Relaxed structures: CaMnCl6

One point defect at a time was put into CaMnCl6: Cl vacancy (site 2 of 3); Mn vacancy. The perfect cell has 32 atoms. Its lattice was held, and the atoms relaxed.

CaMnCl6 (C2), spin-polarized, relaxed in rVV10:
{"group": "C2", "cell": {"a": 6.482, "b": 11.273, "c": 6.034, "beta": 111.66}, "sites": [["Ca", "2a", 0, 0.0033, 0], ["Cl", "4c", 0.2137, 0.3287, 0.7709], ["Cl", "4c", 0.22, 0.4797, 0.2452], ["Cl", "4c", 0.228, 0.1924, 0.2505], ["Mn", "2a", 0, 0.3337, 0]]}

A neutral Cl vacancy (site 2 of 3) in CaMnCl6 (C2), 32-atom cell, spin-polarized, relaxed in r2SCAN+rVV10:
31
Lattice="5.3796 5.6207 -5.7003 5.3796 -5.6207 -5.7003 -7.5485 -5.6207 -5.5934" pbc="T T T"
Cl -0.092 -3.584 -12.8
Cl -0.402 -7.495 -12.548
Cl 3.53 -5.753 -12.518
Cl 2.97 -2.005 -12.495
Ca 1.045 -5.521 -11.398
Mn 0.965 -1.962 -11.408
Mn 7.637 -1.871 -11.334
Mn -2.221 -7.464 -11.191
Cl 5.674 -1.488 -10.276
Cl 8.645 -0.325 -10.002
Cl -1.342 -9.142 -9.938
Cl 1.851 -3.42 -9.874
Cl -0.676 -1.524 -9.924
Cl -1.168 -5.902 -9.759
Cl 1.806 -5.823 -7.175
Cl -2.19 -3.297 -7.178
Cl 4.339 -3.311 -7.025
Cl 1.207 2.209 -6.982
Cl -5.003 -5.721 -6.909
Cl 0.755 -2.045 -6.843
Cl 4.459 -0.138 -6.836
Cl 4.187 3.357 -6.76
Ca -0.781 -5.532 -6.591
Mn -1.178 -1.964 -5.618
Ca 2.033 0.001 -5.596
Cl -0.493 -3.803 -4.477
Cl -3.06 -1.948 -4.384
Cl 3.505 -1.853 -4.266
Cl -0.163 -0.577 -4.075
Cl 2.784 2.142 -4.117
Ca 0.033 0.038 -0.268

A neutral Cl vacancy (site 2 of 3) in CaMnCl6 (C2), 32-atom cell, spin-polarized, relaxed in rVV10:
31
Lattice="5.4086 5.6366 -5.6659 5.4086 -5.6366 -5.6659 -7.5555 -5.6366 -5.5278" pbc="T T T"
Cl -0.079 -3.59 -12.695
Cl 6.608 -3.435 -12.603
Cl -0.361 -7.476 -12.469
Cl 3.552 -5.749 -12.419
Cl 3.027 -2.069 -12.41
Ca 1.076 -5.519 -11.255
Mn 1.019 -1.965 -11.306
Mn 7.684 -1.871 -11.249
Mn -2.208 -7.495 -11.117
Cl 5.709 -1.478 -10.177
Cl -1.294 -9.18 -9.863
Cl 8.724 -0.3 -9.932
Cl -0.64 -1.511 -9.828
Cl 1.911 -3.412 -9.735
Cl -1.168 -5.891 -9.639
Cl -2.188 -3.304 -7.156
Cl 1.813 -5.822 -7.149
Cl 4.385 -3.335 -7.061
Cl -4.947 -5.711 -6.852
Cl 0.777 -2.041 -6.785
Cl 4.454 -0.131 -6.822
Cl 4.213 3.345 -6.732
Ca -0.793 -5.562 -6.57
Mn -1.179 -1.975 -5.555
Ca 2.042 0.008 -5.52
Cl -0.488 -3.84 -4.419
Cl -3.08 -1.986 -4.318
Cl 3.511 -1.913 -4.248
Cl -0.156 -0.567 -3.978
Cl 2.816 2.151 -4.042
Ca 0.051 0.027 -0.321
